Relaxed structures from a DFT study of one Au atom on free-standing graphene with a six-atom hole (one ring) whose 6 rim atoms are replaced by O

They can include metastable forms and reference structures, such as a clean host or a free molecule. Learned potentials proposed many of the starting structures, and made any amorphous part.

A slab (AuC60O6, net moment 1 μB), relaxed in r2SCAN+rVV10:
67
Lattice="14.7285 0 0 -7.3642 12.7552 0 0 0 14" pbc="T T F"
O 0.008 2.833 5.727
C 3.644 0.704 5.821
C 6.124 0.706 5.832
C 8.603 0.706 5.847
O 2.45 1.413 5.812
C 4.888 1.401 5.829
C 7.364 1.419 5.841
O 12.274 1.416 5.85
C 2.436 2.802 5.832
C 4.9 2.827 5.836
C 7.364 2.826 5.844
C 1.217 3.506 5.834
C 3.66 3.53 5.84
C 6.126 3.535 5.842
C 3.676 4.949 5.849
C 6.133 4.963 5.845
C 4.915 5.667 5.846
C 7.367 5.682 5.85
C 0.003 7.076 5.839
C 2.456 7.087 5.848
C 4.918 7.098 5.846
C 7.367 7.098 5.848
C -1.229 7.792 5.844
C 1.237 7.793 5.836
C 3.693 7.804 5.845
C 6.139 7.821 5.844
C 8.598 7.821 5.848
C -3.704 9.224 5.837
C -1.237 9.221 5.834
C 1.243 9.219 5.832
C 3.71 9.224 5.839
C 6.157 9.248 5.839
C 8.579 9.247 5.838
C -2.463 9.928 5.832
C 0.003 9.928 5.83
C 2.469 9.926 5.836
O 7.368 9.928 5.834
C -4.929 9.952 5.833
C 4.936 9.952 5.839
O -4.916 11.341 5.821
C 0.002 11.335 5.831
O 4.919 11.343 5.839
C -2.476 11.353 5.827
C 2.479 11.352 5.839
C -1.239 12.048 5.829
C 1.242 12.048 5.838
C 3.723 12.048 5.845
C -3.721 12.051 5.823
C 11.081 0.7 5.857
C 9.839 1.4 5.858
C 9.828 2.824 5.862
C 12.28 2.787 5.925
C 8.603 3.534 5.853
C 11.069 3.526 5.888
C 1.233 4.932 5.86
C 11.057 4.949 5.892
C -1.221 4.95 5.919
C 8.6 4.961 5.858
C -2.442 5.659 5.891
C 0.002 5.657 5.858
C 2.452 5.656 5.858
C 9.824 5.665 5.87
C -2.449 7.088 5.857
C 9.818 7.098 5.858
C -3.687 7.805 5.85
C -1.181 3.493 6.091
Au -1.256 3.381 8.273

A slab (AuC60O6, net moment 1 μB), relaxed in r2SCAN+rVV10:
67
Lattice="14.7285 0 0 -7.3642 12.7552 0 0 0 14" pbc="T T F"
O 4.911 11.342 5.728
C 3.641 0.713 5.847
O 2.446 1.421 5.845
O 12.271 1.429 5.846
O -0.004 2.835 5.847
C -1.232 4.943 5.848
C -2.453 5.667 5.848
C -0.002 5.664 5.847
C 9.813 5.679 5.85
C -2.456 7.097 5.843
C -0.003 7.08 5.842
C 7.362 7.109 5.848
C 9.811 7.109 5.845
C -3.693 7.815 5.842
C -1.236 7.8 5.84
C 1.23 7.799 5.844
C 8.59 7.832 5.842
C -3.71 9.234 5.839
C -1.244 9.227 5.842
C 1.233 9.225 5.842
C 6.152 9.255 5.841
C 8.572 9.259 5.834
C -2.469 9.935 5.841
C -0.003 9.934 5.846
O 7.361 9.938 5.823
C -4.936 9.963 5.836
C 4.932 9.959 5.839
O -4.92 11.353 5.834
C -2.48 11.362 5.843
C -3.724 12.059 5.841
C 6.122 0.714 5.857
C 8.603 0.716 5.885
C 11.087 0.738 5.919
C 4.886 1.409 5.853
C 7.366 1.426 5.866
C 9.841 1.417 5.881
C 2.429 2.81 5.851
C 4.896 2.837 5.855
C 7.363 2.838 5.857
C 9.828 2.842 5.858
C 12.294 2.82 5.858
C -1.212 3.518 5.852
C 1.21 3.515 5.851
C 3.656 3.539 5.855
C 6.123 3.545 5.855
C 8.601 3.548 5.853
C 11.067 3.545 5.859
C 1.227 4.941 5.852
C 3.672 4.958 5.858
C 6.129 4.973 5.854
C 8.594 4.975 5.85
C 11.051 4.963 5.854
C 2.448 5.665 5.857
C 4.909 5.676 5.858
C 7.362 5.693 5.851
C 2.45 7.096 5.858
C 4.912 7.108 5.86
C 3.688 7.814 5.866
C 6.133 7.831 5.851
C 3.706 9.232 5.864
C 2.462 9.936 5.858
C -0.003 11.343 5.855
C 2.462 11.349 5.914
C -1.243 12.057 5.851
C 1.238 12.052 5.885
C 3.743 12.043 6.086
Au 3.797 12.173 8.271

A slab (AuC60O6, net moment 1 μB), relaxed in r2SCAN+rVV10:
67
Lattice="14.7285 0 0 -7.3642 12.7552 0 0 0 14" pbc="T T F"
O 2.469 1.401 6.248
O 12.305 1.401 6.248
O 0.022 2.813 6.248
O 7.387 9.919 6.248
O -4.896 11.332 6.248
O 4.941 11.332 6.248
C 3.665 0.692 6.262
C 6.146 0.696 6.273
C 8.628 0.696 6.273
C 11.108 0.692 6.262
C 4.909 1.391 6.27
C 7.387 1.409 6.274
C 9.864 1.391 6.27
C 2.453 2.792 6.262
C 4.921 2.817 6.271
C 7.387 2.816 6.274
C 9.853 2.817 6.271
C 12.32 2.792 6.262
C -1.189 3.495 6.262
C 1.234 3.495 6.263
C 3.68 3.52 6.27
C 6.147 3.525 6.274
C 8.627 3.525 6.274
C 11.094 3.52 6.27
C -1.207 4.922 6.27
C 1.252 4.922 6.27
C 3.696 4.938 6.274
C 11.077 4.938 6.274
C 6.153 4.953 6.274
C 8.62 4.953 6.274
C -2.427 5.645 6.273
C 0.023 5.644 6.271
C 2.472 5.645 6.274
C 4.934 5.656 6.275
C 7.387 5.672 6.274
C 9.839 5.656 6.275
C -2.43 7.076 6.274
C 0.023 7.06 6.274
C 2.475 7.076 6.275
C 4.937 7.088 6.274
C 7.387 7.088 6.271
C 9.836 7.088 6.274
C -3.668 7.795 6.273
C -1.211 7.78 6.274
C 1.256 7.78 6.274
C 3.713 7.795 6.274
C 6.158 7.811 6.27
C 8.616 7.811 6.27
C -3.684 9.213 6.27
C -1.217 9.208 6.273
C 1.263 9.208 6.273
C 3.729 9.213 6.27
C 6.175 9.237 6.262
C 8.599 9.237 6.262
C -4.911 9.941 6.262
C -2.444 9.916 6.271
C 0.023 9.917 6.274
C 2.489 9.916 6.271
C 4.956 9.941 6.262
C -2.455 11.342 6.27
C 0.023 11.324 6.274
C 2.5 11.342 6.27
C -3.699 12.04 6.262
C -1.218 12.037 6.273
C 1.264 12.037 6.273
C 3.744 12.04 6.262
Au -7.337 12.741 7.752

A slab (AuC60O6, net moment 1 μB), relaxed in r2SCAN+rVV10:
67
Lattice="14.7285 0 0 -7.3642 12.7552 0 0 0 14" pbc="T T F"
Au 14.721 0.005 6.247
C 3.642 0.704 7.738
C 6.122 0.707 7.727
C 8.604 0.707 7.727
C 11.085 0.704 7.739
C 4.886 1.402 7.73
C 7.363 1.42 7.726
C 9.841 1.402 7.731
C 2.43 2.803 7.738
C 4.897 2.828 7.73
C 7.363 2.828 7.727
C 9.829 2.828 7.73
C 12.297 2.803 7.739
C -1.213 3.507 7.739
C 1.211 3.507 7.738
C 3.657 3.531 7.73
C 6.123 3.536 7.727
C 8.603 3.536 7.727
C 11.07 3.531 7.731
C -1.23 4.933 7.731
C 1.228 4.933 7.731
C 3.673 4.95 7.727
C 11.054 4.949 7.727
C 6.13 4.964 7.727
C 8.597 4.964 7.727
C -2.45 5.657 7.727
C -0.001 5.656 7.73
C 2.449 5.657 7.727
C 4.911 5.668 7.726
C 7.363 5.684 7.727
C 9.816 5.668 7.727
C -2.453 7.088 7.727
C -0.001 7.072 7.727
C 2.451 7.088 7.726
C 4.914 7.099 7.727
C 7.363 7.1 7.73
C 9.813 7.099 7.727
C -3.691 7.806 7.727
C -1.234 7.791 7.727
C 1.233 7.791 7.727
C 3.69 7.806 7.727
C 6.134 7.823 7.731
C 8.592 7.822 7.731
C -3.708 9.224 7.731
C -1.241 9.219 7.727
C 1.239 9.219 7.727
C 3.706 9.224 7.731
C 6.151 9.249 7.739
C 8.575 9.249 7.739
C -2.467 9.927 7.73
C -0.001 9.928 7.727
C 2.465 9.927 7.73
C -4.934 9.952 7.738
C 4.932 9.952 7.739
C -0.001 11.335 7.726
C -2.479 11.353 7.73
C 2.477 11.353 7.731
C -1.242 12.048 7.727
C 1.24 12.048 7.727
C -3.722 12.052 7.738
C 3.72 12.052 7.739
O 2.445 1.412 7.752
O 12.281 1.412 7.753
O -0.001 2.825 7.753
O 7.363 9.931 7.753
O -4.919 11.343 7.752
O 4.917 11.343 7.753
